Relaxed structures: I41md NbAs(001) on Pm-3m YAg(110)

3 cells of NbAs(001) on 2 of YAg(110), with [010] along [001]; the film is strained by +4.5% and −1.5% in the plane and −1.2% along its normal. The learned potential PET-MAD placed the film on the substrate, for up to three pairs of terminations. DFT then relaxed up to 6 Å on each side of the interface, with the rest of the substrate held and the rest of the film rigid, and the same atoms of each slab alone.

The interface (10 Ag, 12 As, 12 Nb and 10 Y atoms), relaxed in r2SCAN+rVV10:
44
Lattice="3.61 0 0 0 10.2106 0 0 0 35.84" pbc="T T F"
Y 0.001 5.102 6.846
Y 0.001 10.208 6.846
Ag 1.804 2.549 7.062
Ag 1.804 7.654 7.062
Ag 1.806 5.102 9.319
Ag 1.806 10.207 9.319
Y 3.609 2.548 9.427
Y 3.609 7.653 9.427
Y 0 0 11.959
Ag 1.805 2.553 11.959
Y 0 5.105 11.959
Ag 1.805 7.658 11.959
Y 0.007 7.662 14.365
Ag 1.812 0.026 14.599
Y 0.004 2.558 14.574
Ag 1.811 5.09 14.59
Ag 1.817 7.67 16.612
Ag 1.816 2.547 17.063
Y 0.017 5.306 17.262
Y 0.017 10.025 17.268
Nb 1.828 7.636 19.402
Nb 1.828 0.848 19.598
Nb 1.829 4.209 19.581
As 0.024 2.533 20.312
As 0.024 5.955 20.272
As 0.024 9.312 20.273
Nb 0.026 0.82 22.302
Nb 0.026 4.242 22.305
Nb 0.026 7.635 22.304
As 1.831 2.531 23.243
As 1.831 5.939 23.24
As 1.831 9.332 23.239
Nb 0.026 2.531 25.161
Nb 0.026 5.934 25.161
Nb 0.026 9.338 25.161
As 1.831 0.828 26.134
As 1.831 4.232 26.134
As 1.831 7.635 26.134
Nb 1.832 2.529 28.149
Nb 1.832 5.933 28.149
Nb 1.832 9.336 28.149
As 0.024 0.828 29.044
As 0.024 4.232 29.044
As 0.024 7.635 29.044

The strained slab of I41md NbAs(001) alone (12 As and 12 Nb atoms), relaxed in r2SCAN+rVV10:
24
Lattice="3.61 0 0 0 10.2106 0 0 0 22.4" pbc="T T F"
Nb 1.843 4.358 6.229
Nb 1.843 7.552 6.235
Nb 1.843 0.858 6.728
As 0.037 2.676 6.716
As 0.038 9.234 6.773
As 0.037 5.956 7.079
Nb 0.037 0.825 8.893
Nb 0.037 4.229 8.966
Nb 0.037 7.654 8.987
As 1.842 2.538 9.902
As 1.842 5.936 9.934
As 1.842 9.338 9.916
Nb 0.037 2.535 11.839
Nb 0.037 5.938 11.839
Nb 0.037 9.342 11.839
As 1.842 0.832 12.813
As 1.842 4.235 12.813
As 1.842 7.639 12.813
Nb 1.843 2.533 14.827
Nb 1.843 5.937 14.827
Nb 1.843 9.34 14.827
As 0.034 0.832 15.723
As 0.034 4.236 15.723
As 0.034 7.639 15.723
